Relaxed structures from a DFT study of these cases:
- N on O's site near the interface of amorphous HfO2 on amorphous InGaZn4O7
- N on O's site with added H near the interface of amorphous HfO2 on amorphous InGaZn4O7

They can include metastable forms and reference structures, such as a clean host or a free molecule. Learned potentials proposed many of the starting structures, and made any amorphous part.

A periodic cell (Ga11Hf40In11NO156Zn44, charge +2, net moment 1 μB), relaxed in r2SCAN:
263
Lattice="11 0 0 0 11 0 0 0 26.5684" pbc="T T T"
O 4.419 8.605 0.057
O 2.973 6.446 0.607
O 10.965 7.128 0.561
In 1.433 2.568 0.845
O 6.766 8.973 0.902
O 9.694 9.498 0.902
Zn 0.09 10.827 1.023
Zn 7.295 7.101 1.082
O 1.876 10.008 1.186
O 6.133 5.542 1.31
Zn 2.847 8.38 1.307
Zn 5.829 1.798 1.469
O 1.283 4.52 1.495
O 5.146 10.972 1.502
In 7.96 10.517 1.602
O 10.79 1.582 2.029
Zn 4.359 5.943 1.96
Zn 3.282 0.072 2.078
Zn 10.123 7.922 2.177
O 7.711 1.438 2.338
O 2.55 1.852 2.478
Zn 5.504 9.155 2.456
O 5.249 3.268 2.569
O 8.819 4.089 2.619
Zn 6.839 4.301 2.664
Ga 9.226 2.332 2.798
O 8.375 7.247 2.752
O 4.185 7.818 2.769
Zn 1.389 5.167 3.272
O 6.976 9.949 3.59
Zn 0.908 1.805 3.701
O 3.359 5.455 3.651
O 0.03 6.501 3.669
In 3.637 3.198 3.787
O 10.179 9.178 3.921
In 8.958 5.663 4.032
O 3.883 10.579 3.958
Zn 5.686 0.174 4.422
Zn 8.139 8.667 4.425
O 1.626 3.48 4.518
Ga 3.579 7.167 4.458
O 9.859 1.843 4.555
O 7.007 4.79 4.588
O 2.108 8.374 4.551
Ga 0.33 7.959 4.771
Zn 10.032 10.906 4.823
O 1.172 0.331 5.108
O 4.934 2.037 5.066
Ga 2.639 10.068 5.153
Zn 6.289 3.311 5.513
O 8.075 7.13 5.59
O 4.902 7.423 5.685
O 9.926 4.874 5.78
Zn 6.327 6.127 5.889
Zn 0.927 4.633 5.996
Zn 9.436 3.013 6.144
O 8.813 10.272 6.207
O 5.913 10.805 6.433
O 2.148 6.019 6.492
O 10.919 7.926 6.547
Ga 1.066 1.44 6.626
Zn 4.548 1.235 6.784
O 7.67 2.338 6.789
O 5.32 4.597 6.9
Zn 5.153 8.952 6.87
O 3.216 9.634 6.86
Ga 7.604 0.411 6.985
O 0.293 3.024 7.15
In 9.322 6.475 7.123
O 2.71 1.211 7.417
Zn 3.641 5.348 7.494
Zn 10.165 9.465 7.507
O 10.913 0.335 7.618
Zn 1.549 7.366 7.873
O 7.715 5.385 8.09
In 6.52 3.611 8.427
Ga 2.509 10.465 8.417
O 5.13 2.019 8.505
O 10.891 5.966 8.52
O 6.111 8.32 8.47
O 7.642 0.159 8.826
Zn 0.629 4.185 8.849
O 9.217 8.12 8.818
O 1.193 9.158 8.872
O 2.566 4.183 8.951
O 3.334 7.01 9.025
Zn 3.22 2.363 9.18
Ga 0.086 0.909 9.317
Zn 5.692 0.483 9.512
In 6.637 6.409 9.537
O 4.048 10.396 9.496
O 1.843 0.88 9.817
Zn 4.489 8.459 9.789
Ga 9.961 6.697 9.943
In 7.597 9.248 9.852
O 5.272 4.857 9.988
O 10.051 2.305 10.092
N 10.306 3.646 10.249
O 7.243 3.048 10.441
In 3.244 5.529 10.5
O 10.148 10.922 10.539
Zn 8.05 1.276 10.584
O 8.472 6.025 10.816
In 0.16 9.129 10.78
O 6.274 7.86 10.97
O 3.883 2.175 11.108
O 0.327 7.064 11.129
O 6.649 10.891 11.16
Zn 5.507 3.374 11.376
Zn 8.677 4.147 11.371
O 8.988 8.758 11.443
In 3.339 0.073 11.508
O 4.144 9.093 11.79
Zn 10.586 1.233 12.001
O 1.989 4.704 12.052
O 1.592 9.947 12.075
Zn 2.427 2.835 12.205
O 3.921 6.52 12.282
Zn 2.553 8.202 12.4
O 8.771 1.253 12.501
Zn 8.377 7.203 12.465
Ga 5.258 7.801 12.605
Zn 8.682 10.228 12.6
Zn 0.535 5.812 12.826
O 1.057 1.676 12.993
Zn 6.195 0.109 13.062
O 5.176 3.986 13.203
O 8.368 4.098 13.332
O 4.29 0.516 13.405
O 6.709 7.021 13.486
Zn 3.488 5.07 13.598
O 9.779 6.569 13.73
O 1.548 7.323 13.712
Zn 6.632 5.019 13.845
O 10.235 9.904 13.863
Zn 1.055 10.762 13.885
O 6.616 1.817 14.037
Ga 8.362 2.349 14.037
O 7.338 9.821 14.052
O 2.953 3.008 14.192
Zn 10.808 8.111 14.38
O 10.979 4.227 14.547
O 4.643 8.288 14.555
Hf 4.825 2.31 14.732
Zn 4.168 10.238 14.935
Hf 1.138 2.661 14.978
O 2.268 9.704 15
O 9.519 1.498 15.229
Hf 9.366 5.195 15.265
O 3.113 5.698 15.422
Hf 8.858 10.288 15.44
Hf 2.615 7.655 15.483
Hf 6.564 7.753 15.545
O 7.324 5.797 15.567
O 1.08 0.831 15.67
O 8.263 3.623 16.039
O 8.498 8.309 16.012
O 4.766 0.765 16.118
O 5.084 3.782 16.065
O 0.722 7.7 16.147
O 7.623 0.444 16.528
O 10.411 9.844 16.612
O 1.904 3.292 16.745
O 5.441 6.626 16.941
O 5.906 9.153 16.923
O 9.806 5.953 17.042
Hf 1.43 10.289 16.981
Hf 8.835 2.037 17.24
Hf 3.404 4.652 17.171
O 3.001 8.804 17.191
Hf 6.671 4.68 17.345
Hf 10.239 7.912 17.527
Hf 5.925 0.113 17.681
O 10.288 3.465 18.041
O 2.08 0.715 18.16
Hf 4.566 7.962 18.19
O 10.286 0.942 18.251
O 7.339 2.919 18.284
O 3.034 6.301 18.294
Hf 0.978 2.303 18.509
O 4.96 4.333 18.496
O 7.728 5.809 18.676
O 0.524 9.261 18.678
O 8.829 8.674 18.871
O 7.591 0.371 18.977
O 4.832 9.912 18.976
O 2.371 3.858 19.137
O 0.21 6.669 19.134
O 5.182 1.536 19.205
Hf 9.604 5.096 19.156
Hf 9.403 10.612 19.602
O 5.691 7.43 19.822
Hf 4.253 3.278 20.084
Hf 1.837 5.69 20.08
Hf 7.271 2.038 20.335
Hf 7.724 7.717 20.285
O 8.699 3.657 20.383
O 0.692 2.035 20.498
Hf 1.199 8.9 20.493
Hf 4.444 0.031 20.569
O 2.769 7.571 20.634
O 10.988 4.675 20.733
O 2.484 10.399 20.656
O 9.048 1.165 20.827
O 9.011 6.404 20.908
O 5.949 3.471 21.094
O 10.927 10.409 21.061
O 3.422 1.734 21.196
O 3.558 4.969 21.189
O 8.41 9.534 21.254
O 6.244 0.548 21.424
Hf 10.075 2.777 21.575
Hf 4.743 7.404 21.676
Hf 1.648 0.831 21.902
O 4.783 9.471 21.867
O 0.006 7.976 22.032
O 6.772 7.998 22.142
O 1.427 5.919 22.304
Hf 10.223 5.92 22.479
O 7.871 2.558 22.649
O 5.77 5.907 22.623
Hf 6.667 10.047 22.707
O 10.858 1.175 22.95
O 1.72 3.14 22.879
Hf 9.986 9.892 22.89
Hf 6.562 4.09 22.984
O 1.566 9.717 23.038
Hf 2.917 4.6 23.119
O 10.332 3.973 23.216
O 8.299 5.499 23.43
O 3.616 7.363 23.36
Hf 1.576 7.685 23.473
O 8.348 10.908 23.537
O 4.631 3.487 23.616
O 2.387 0.959 23.842
O 8.903 8.274 23.765
Hf 7.154 7.097 24.088
O 5.764 0.605 24.214
Hf 0.535 2.461 24.515
O 10.975 6.727 24.48
O 6.133 8.915 24.477
Hf 7.772 1.507 24.651
O 2.455 5.688 24.791
O 10.773 9.737 24.821
Hf 4.085 1.891 24.864
Zn 9.156 4.15 24.909
O 7.206 3.582 24.968
O 9.558 2.109 25.112
Hf 1.861 10.416 25.112
O 5.647 6.106 25.226
O 2.136 8.376 25.304
Hf 3.949 7.126 25.435
O 2.414 2.952 25.563
Hf 9.867 8.116 25.661
O 3.711 0.043 25.772
O 0.004 4.11 25.759
O 8.2 7.026 25.909
Hf 5.596 10.188 26.035
O 0.819 0.939 26.067
O 7.323 0.374 26.302
Zn 5.93 4.397 26.259
O 5.139 2.602 26.379
Hf 1.108 5.668 26.39

A periodic cell (Ga11Hf40In11NO156Zn44, charge +1), relaxed in r2SCAN:
263
Lattice="11 0 0 0 11 0 0 0 26.5684" pbc="T T T"
O 4.381 8.615 0.15
O 10.944 7.11 0.553
O 2.948 6.47 0.664
In 1.478 2.5 0.849
O 6.776 8.962 0.915
O 9.716 9.49 0.871
Zn 7.35 7.105 1.123
Zn 0.158 10.775 1.055
O 6.184 5.545 1.311
Zn 5.922 1.785 1.414
O 1.287 4.462 1.472
Zn 2.856 8.36 1.462
O 1.864 9.962 1.486
O 5.179 10.974 1.531
In 7.992 10.504 1.589
O 10.874 1.556 2.032
Zn 4.437 6.018 1.962
Zn 3.333 0.051 2.149
Zn 10.166 7.923 2.175
O 7.815 1.428 2.33
O 2.643 1.854 2.471
Zn 5.546 9.13 2.513
O 5.438 3.223 2.584
O 8.934 4.116 2.667
Zn 6.961 4.357 2.665
Ga 9.319 2.349 2.777
O 8.433 7.245 2.799
O 4.242 7.796 2.877
Zn 1.493 5.162 3.212
O 3.474 5.407 3.599
O 0.136 6.494 3.647
O 7.061 9.935 3.585
Zn 1.008 1.833 3.716
In 3.76 3.207 3.72
O 10.268 9.162 3.903
O 4.011 10.589 4.002
In 9.081 5.697 4.12
Zn 5.814 0.238 4.361
O 1.744 3.517 4.439
O 9.98 1.87 4.52
Zn 8.228 8.676 4.476
O 7.127 4.873 4.593
Ga 3.621 7.039 4.598
O 2.203 8.361 4.563
Zn 10.157 10.931 4.701
Ga 0.421 7.95 4.751
O 5.051 2.062 5.032
O 1.285 0.285 5.092
Ga 2.764 10.031 5.158
Zn 6.405 3.352 5.43
O 8.288 7.175 5.707
O 5.061 7.389 5.703
Zn 1.078 4.689 5.907
O 10.076 4.959 5.875
Zn 6.545 6.162 6.009
Zn 9.594 3.063 6.104
O 8.915 10.367 6.087
O 2.419 6.11 6.209
O 6.038 10.838 6.374
Ga 1.186 1.345 6.633
O 0.112 7.918 6.559
Zn 4.69 1.28 6.748
O 7.792 2.415 6.716
Zn 5.406 8.98 6.739
O 5.442 4.56 6.844
Ga 7.723 0.496 6.907
O 0.491 2.999 6.917
O 3.347 9.5 6.868
Zn 10.254 9.565 7.343
O 2.863 1.129 7.388
Zn 3.765 5.316 7.386
In 9.516 6.548 7.361
Zn 2.012 7.68 7.506
O 0.054 0.35 7.7
O 7.746 5.469 8.109
In 6.612 3.638 8.37
O 6.401 8.336 8.374
Ga 2.694 10.47 8.44
O 5.246 2.013 8.484
O 7.721 0.269 8.727
Zn 0.697 3.852 8.706
O 2.686 4.151 8.742
O 10.809 5.574 8.745
O 9.442 8.393 8.729
O 1.445 9.142 8.746
O 3.51 6.943 8.787
Zn 3.329 2.358 9.161
Ga 0.23 0.953 9.443
Zn 4.691 8.355 9.429
Zn 5.783 0.52 9.574
O 4.216 10.251 9.581
In 6.843 6.418 9.681
O 2.037 0.781 9.819
O 10.636 2.62 9.822
In 7.767 9.341 9.756
O 5.355 4.899 10.027
In 3.271 5.534 10.319
In 10.987 8.953 10.264
Zn 8.295 1.315 10.398
O 7.317 3.045 10.365
O 10.101 10.873 10.378
Ga 10.58 5.813 10.54
O 5.997 7.868 10.886
O 4.026 2.124 11.027
O 8.703 5.957 10.989
O 0.726 7.188 10.957
O 6.917 10.938 11.075
Zn 5.519 3.353 11.325
O 1.839 4.329 11.475
O 8.953 8.813 11.479
In 3.333 10.957 11.503
Zn 8.297 4.167 11.559
Zn 10.702 2.687 11.818
N 0.367 4.564 11.807
O 1.618 9.767 11.924
O 3.672 6.637 12.201
Zn 2.08 7.916 12.204
Zn 9.423 10.603 12.224
O 9.071 1.61 12.272
Zn 2.621 2.61 12.294
Zn 8.376 7.345 12.568
Ga 5.132 7.851 12.616
O 4.687 9.663 12.551
Zn 6.363 10.728 12.917
O 0.964 1.748 12.964
O 5.181 4.025 13.149
Zn 0.332 5.611 13.427
O 6.605 7.003 13.409
O 3.683 0.909 13.45
O 8.254 4.082 13.47
Zn 3.604 5.159 13.7
Zn 1.059 10.834 13.681
O 6.513 1.612 13.76
O 1.385 7.188 13.837
Ga 8.257 2.255 13.867
Zn 6.563 5.071 13.934
O 9.62 6.628 13.95
O 10.19 9.977 13.863
O 2.885 3.309 14.159
O 7.148 9.578 14.28
Zn 10.744 8.195 14.443
Hf 4.768 2.238 14.62
Zn 4.067 10.244 14.587
O 4.516 8.144 14.667
O 10.851 4.221 14.817
Hf 1.121 2.679 14.938
O 2.178 9.711 14.91
O 9.297 1.493 15.173
Hf 8.726 10.315 15.369
Hf 9.239 5.256 15.495
O 3.045 5.747 15.467
Hf 2.58 7.717 15.494
Hf 6.501 7.837 15.542
O 0.992 0.863 15.601
O 7.24 5.867 15.613
O 4.748 0.7 15.986
O 5.003 3.753 16.006
O 8.474 8.314 16.103
O 8.137 3.707 16.184
O 0.653 7.884 16.223
O 7.508 0.444 16.523
O 10.267 9.969 16.58
O 1.869 3.265 16.743
Hf 1.318 10.31 16.897
O 5.355 6.583 17.003
O 5.847 9.113 16.984
Hf 8.7 2.031 17.232
Hf 3.344 4.628 17.156
O 9.794 6.04 17.223
O 2.907 8.816 17.221
Hf 6.546 4.678 17.375
Hf 10.108 8.056 17.525
Hf 5.818 0.088 17.655
O 10.209 3.51 18.04
O 1.952 0.728 18.096
Hf 4.472 7.925 18.217
O 10.154 1.018 18.268
O 7.215 2.86 18.32
O 2.966 6.263 18.323
Hf 0.885 2.324 18.499
O 4.858 4.258 18.497
O 7.62 5.742 18.713
O 0.297 9.453 18.669
O 8.711 8.687 18.913
O 7.5 0.322 18.977
O 4.752 9.882 18.978
O 5.069 1.492 19.203
O 2.289 3.834 19.163
Hf 9.486 5.074 19.212
O 0.316 6.937 19.349
Hf 9.358 10.616 19.581
O 5.636 7.432 19.849
Hf 4.157 3.231 20.101
Hf 1.821 5.699 20.092
Hf 7.181 1.982 20.325
Hf 7.644 7.741 20.339
O 8.617 3.622 20.385
Hf 1.053 8.777 20.394
O 0.613 2.008 20.5
O 2.751 7.58 20.638
O 2.381 10.325 20.56
Hf 4.337 10.974 20.558
O 10.919 4.689 20.718
O 8.969 1.129 20.845
O 8.952 6.411 20.912
O 5.871 3.418 21.102
O 10.863 10.354 21.071
O 3.314 1.678 21.186
O 3.534 4.977 21.189
O 8.338 9.528 21.288
O 6.146 0.52 21.429
Hf 10.003 2.74 21.579
Hf 4.671 7.397 21.69
Hf 1.565 0.723 21.845
O 4.683 9.459 21.909
O 10.929 7.99 22.071
O 6.688 8.01 22.189
O 1.383 5.942 22.311
Hf 10.192 5.91 22.472
O 5.727 5.889 22.633
O 7.829 2.536 22.666
Hf 6.556 10.063 22.754
O 10.819 1.165 22.944
O 1.704 3.246 22.949
Hf 9.871 9.874 22.867
Hf 6.52 4.074 22.971
O 1.619 9.722 23.005
Hf 2.925 4.672 23.146
O 10.278 3.955 23.197
O 8.258 5.502 23.427
O 3.552 7.283 23.372
Hf 1.521 7.71 23.469
O 4.604 3.482 23.626
O 8.266 10.898 23.566
O 2.355 0.989 23.784
O 8.817 8.277 23.794
Hf 7.092 7.081 24.113
O 5.713 0.586 24.23
Hf 0.523 2.471 24.498
O 10.938 6.723 24.473
O 6.03 8.889 24.525
Hf 7.742 1.519 24.665
O 10.769 9.679 24.746
Hf 4.05 1.886 24.856
Zn 9.125 4.156 24.899
O 2.438 5.679 24.86
O 7.172 3.591 24.968
Hf 1.834 10.431 25.009
O 9.531 2.1 25.108
O 5.581 6.112 25.255
O 2.134 8.412 25.289
Hf 3.895 7.163 25.483
O 2.387 2.917 25.581
Hf 9.839 8.097 25.65
O 10.97 4.112 25.732
O 3.653 0.032 25.777
O 8.181 6.991 25.916
O 0.807 0.883 26.051
Hf 5.547 10.182 26.083
O 7.271 0.402 26.329
Zn 5.898 4.402 26.268
O 5.108 2.6 26.374
Hf 1.083 5.636 26.414

A periodic cell (Ga11Hf40In11NO156Zn44, charge +1), relaxed in r2SCAN:
263
Lattice="11 0 0 0 11 0 0 0 26.5684" pbc="T T T"
O 4.423 8.616 0.044
O 2.966 6.469 0.6
O 10.959 7.144 0.566
In 1.44 2.582 0.84
O 6.77 8.995 0.901
O 9.691 9.521 0.894
Zn 0.082 10.853 1.032
Zn 7.312 7.128 1.103
O 1.873 10.034 1.174
O 6.139 5.573 1.313
Zn 2.844 8.407 1.288
Zn 5.849 1.818 1.457
O 1.282 4.54 1.456
O 5.149 10.994 1.512
In 7.964 10.543 1.607
Zn 4.376 6.012 1.947
O 10.801 1.611 2.034
Zn 3.28 0.092 2.082
Zn 10.115 7.951 2.179
O 7.739 1.478 2.328
O 2.555 1.878 2.476
Zn 5.521 9.18 2.463
O 5.299 3.278 2.584
O 8.838 4.158 2.66
Zn 6.859 4.358 2.681
Ga 9.242 2.397 2.791
O 8.372 7.297 2.782
O 4.172 7.874 2.763
Zn 1.402 5.247 3.196
O 3.374 5.508 3.616
O 6.982 9.995 3.581
Zn 0.918 1.869 3.726
In 3.644 3.255 3.75
O 0.052 6.566 3.663
O 10.197 9.25 3.882
O 3.869 10.655 3.973
In 8.955 5.748 4.095
Zn 5.683 0.271 4.356
O 1.624 3.577 4.422
O 9.889 1.938 4.545
Ga 3.568 7.205 4.459
Zn 8.167 8.783 4.512
O 7.002 4.886 4.594
O 2.126 8.444 4.569
Ga 0.34 8.037 4.755
Zn 10.072 10.994 4.754
O 4.91 2.128 5.078
O 1.166 0.374 5.169
Ga 2.661 10.126 5.199
Zn 6.274 3.401 5.516
O 8.105 7.225 5.665
O 4.911 7.468 5.656
Zn 0.914 4.759 5.842
O 9.927 5.01 5.839
Zn 6.376 6.224 5.934
Zn 9.447 3.129 6.131
O 8.841 10.383 6.118
O 5.943 10.878 6.333
O 2.192 6.071 6.422
O 10.934 8.046 6.523
Ga 1.04 1.442 6.716
Zn 4.529 1.245 6.761
O 7.684 2.422 6.751
Zn 5.246 9.04 6.751
Ga 7.618 0.494 6.927
O 5.42 4.682 6.942
O 3.296 9.722 6.894
O 0.352 3.113 7.022
In 9.357 6.674 7.277
Zn 3.715 5.442 7.45
O 2.706 1.227 7.461
Zn 10.201 9.665 7.481
O 10.831 0.549 7.796
Zn 1.548 7.419 7.813
O 7.857 5.365 8.196
O 6.234 8.292 8.289
In 6.551 3.585 8.437
O 5.142 1.99 8.475
Zn 0.902 4.258 8.496
O 0.012 6.037 8.507
Ga 2.505 10.495 8.495
O 7.581 0.189 8.733
O 9.32 8.415 8.761
O 1.2 9.176 8.775
O 2.781 4.189 8.872
O 3.349 6.937 8.944
Zn 3.246 2.333 9.21
Zn 4.595 8.335 9.43
Ga 0.019 1.239 9.52
Zn 5.666 0.493 9.562
O 4.039 10.245 9.614
In 6.86 6.317 9.699
In 7.598 9.261 9.722
O 1.833 0.871 9.853
O 5.407 4.837 10.095
O 0.123 4.068 10.328
Ga 10.431 5.883 10.26
O 7.208 2.846 10.401
O 10.027 0.058 10.535
Zn 8.166 1.109 10.548
N 10.269 2.843 10.466
In 3.371 5.477 10.487
In 10.886 9.058 10.478
O 6.101 7.878 10.804
O 8.688 5.771 10.935
O 3.941 2.102 11.075
O 6.729 10.836 11.088
O 0.479 7.068 11.181
Zn 5.54 3.247 11.413
Zn 8.629 3.793 11.387
O 8.909 8.718 11.422
In 3.272 10.984 11.557
O 1.571 9.712 11.882
Zn 10.571 1.713 12.077
O 2.218 4.658 12.134
O 3.801 6.799 12.144
Zn 2.167 7.902 12.137
Zn 2.591 2.731 12.336
Zn 8.478 7.146 12.478
Ga 5.263 7.892 12.546
O 4.637 9.602 12.514
O 8.798 1.215 12.573
Zn 8.764 10.224 12.584
Zn 6.125 10.915 12.974
O 1.134 1.564 13.055
Zn 0.675 5.521 13.141
O 5.155 4.004 13.189
O 8.323 3.978 13.357
O 6.689 7.015 13.381
O 3.934 0.808 13.463
Zn 3.532 5.089 13.636
Zn 1.045 10.657 13.748
Zn 6.637 5.02 13.786
O 9.759 6.494 13.793
O 1.517 7.175 13.8
O 6.507 1.68 13.911
O 10.248 9.825 13.895
Ga 8.251 2.234 14.09
O 7.364 9.745 14.059
O 2.92 3.098 14.32
Zn 10.809 8.029 14.414
O 10.987 4.161 14.472
Zn 4.112 10.193 14.646
Hf 4.773 2.23 14.744
O 4.627 8.171 14.738
O 2.24 9.657 14.926
Hf 1.129 2.57 15.012
O 9.497 1.483 15.274
Hf 9.318 5.096 15.262
Hf 8.852 10.255 15.432
O 3.136 5.689 15.453
O 7.32 5.774 15.512
Hf 2.668 7.659 15.466
Hf 6.566 7.731 15.534
O 1.057 0.76 15.699
O 8.514 8.273 16.028
O 4.753 0.674 16.091
O 8.178 3.563 16.066
O 5.073 3.745 16.095
O 0.741 7.812 16.211
O 7.569 0.434 16.471
O 10.341 9.862 16.694
O 1.865 3.248 16.781
O 9.816 5.908 16.983
O 5.499 6.578 16.979
O 5.976 9.093 16.982
Hf 1.399 10.207 16.953
Hf 3.395 4.6 17.169
O 3.014 8.779 17.199
Hf 8.779 1.972 17.297
Hf 6.645 4.671 17.338
Hf 10.201 7.882 17.514
Hf 5.903 0.064 17.643
O 10.268 3.43 18.034
O 2.042 0.634 18.169
Hf 4.583 7.936 18.178
O 10.274 0.938 18.292
O 7.337 2.954 18.339
O 3.034 6.255 18.305
Hf 0.97 2.239 18.503
O 4.952 4.319 18.512
O 7.756 5.826 18.676
O 0.487 9.222 18.711
O 7.635 0.424 18.909
O 8.81 8.659 18.884
O 4.831 9.88 18.982
O 2.371 3.815 19.149
Hf 9.609 5.053 19.143
O 0.188 6.599 19.106
O 5.176 1.513 19.2
Hf 9.409 10.582 19.602
O 5.679 7.393 19.828
Hf 4.249 3.255 20.086
Hf 1.842 5.665 20.053
Hf 7.275 2.036 20.341
Hf 7.719 7.664 20.263
O 8.701 3.646 20.417
O 0.702 2.008 20.507
Hf 1.203 8.895 20.502
Hf 4.452 0.014 20.563
O 2.759 7.548 20.637
O 10.992 4.646 20.737
O 2.493 10.384 20.675
O 9.043 1.144 20.841
O 9.018 6.38 20.917
O 5.944 3.458 21.104
O 10.927 10.403 21.07
O 3.433 1.712 21.214
O 3.546 4.946 21.195
O 8.402 9.521 21.257
O 6.26 0.521 21.405
Hf 10.091 2.751 21.571
Hf 4.738 7.392 21.675
Hf 1.657 0.818 21.915
O 4.8 9.454 21.863
O 0.005 7.968 22.037
O 6.779 7.965 22.135
O 1.42 5.908 22.313
Hf 10.232 5.896 22.466
O 5.75 5.896 22.637
O 7.847 2.54 22.669
Hf 6.697 10.013 22.677
O 1.704 3.12 22.872
Hf 9.991 9.894 22.895
O 10.858 1.157 22.965
Hf 6.549 4.083 22.99
Hf 2.9 4.58 23.115
O 1.556 9.716 23.05
O 10.321 3.953 23.215
O 8.296 5.494 23.44
O 3.613 7.392 23.364
Hf 1.571 7.68 23.475
O 8.346 10.902 23.543
O 4.62 3.482 23.619
O 8.898 8.281 23.774
O 2.394 0.95 23.854
Hf 7.157 7.094 24.094
O 5.754 0.626 24.23
Hf 0.519 2.463 24.519
O 10.972 6.729 24.491
O 6.146 8.924 24.469
Hf 7.765 1.508 24.638
O 2.459 5.696 24.779
O 10.768 9.746 24.829
Hf 4.083 1.89 24.87
Zn 9.142 4.154 24.907
O 7.191 3.583 24.979
O 9.547 2.114 25.124
Hf 1.856 10.418 25.127
O 5.645 6.114 25.233
O 2.121 8.375 25.313
Hf 3.949 7.135 25.427
O 2.398 2.965 25.547
O 10.99 4.128 25.747
Hf 9.861 8.128 25.666
O 3.709 0.048 25.789
O 8.197 7.034 25.919
Hf 5.601 10.198 26.028
O 0.813 0.95 26.07
O 7.313 0.396 26.311
Zn 5.923 4.41 26.271
O 5.106 2.63 26.397
Hf 1.096 5.692 26.361
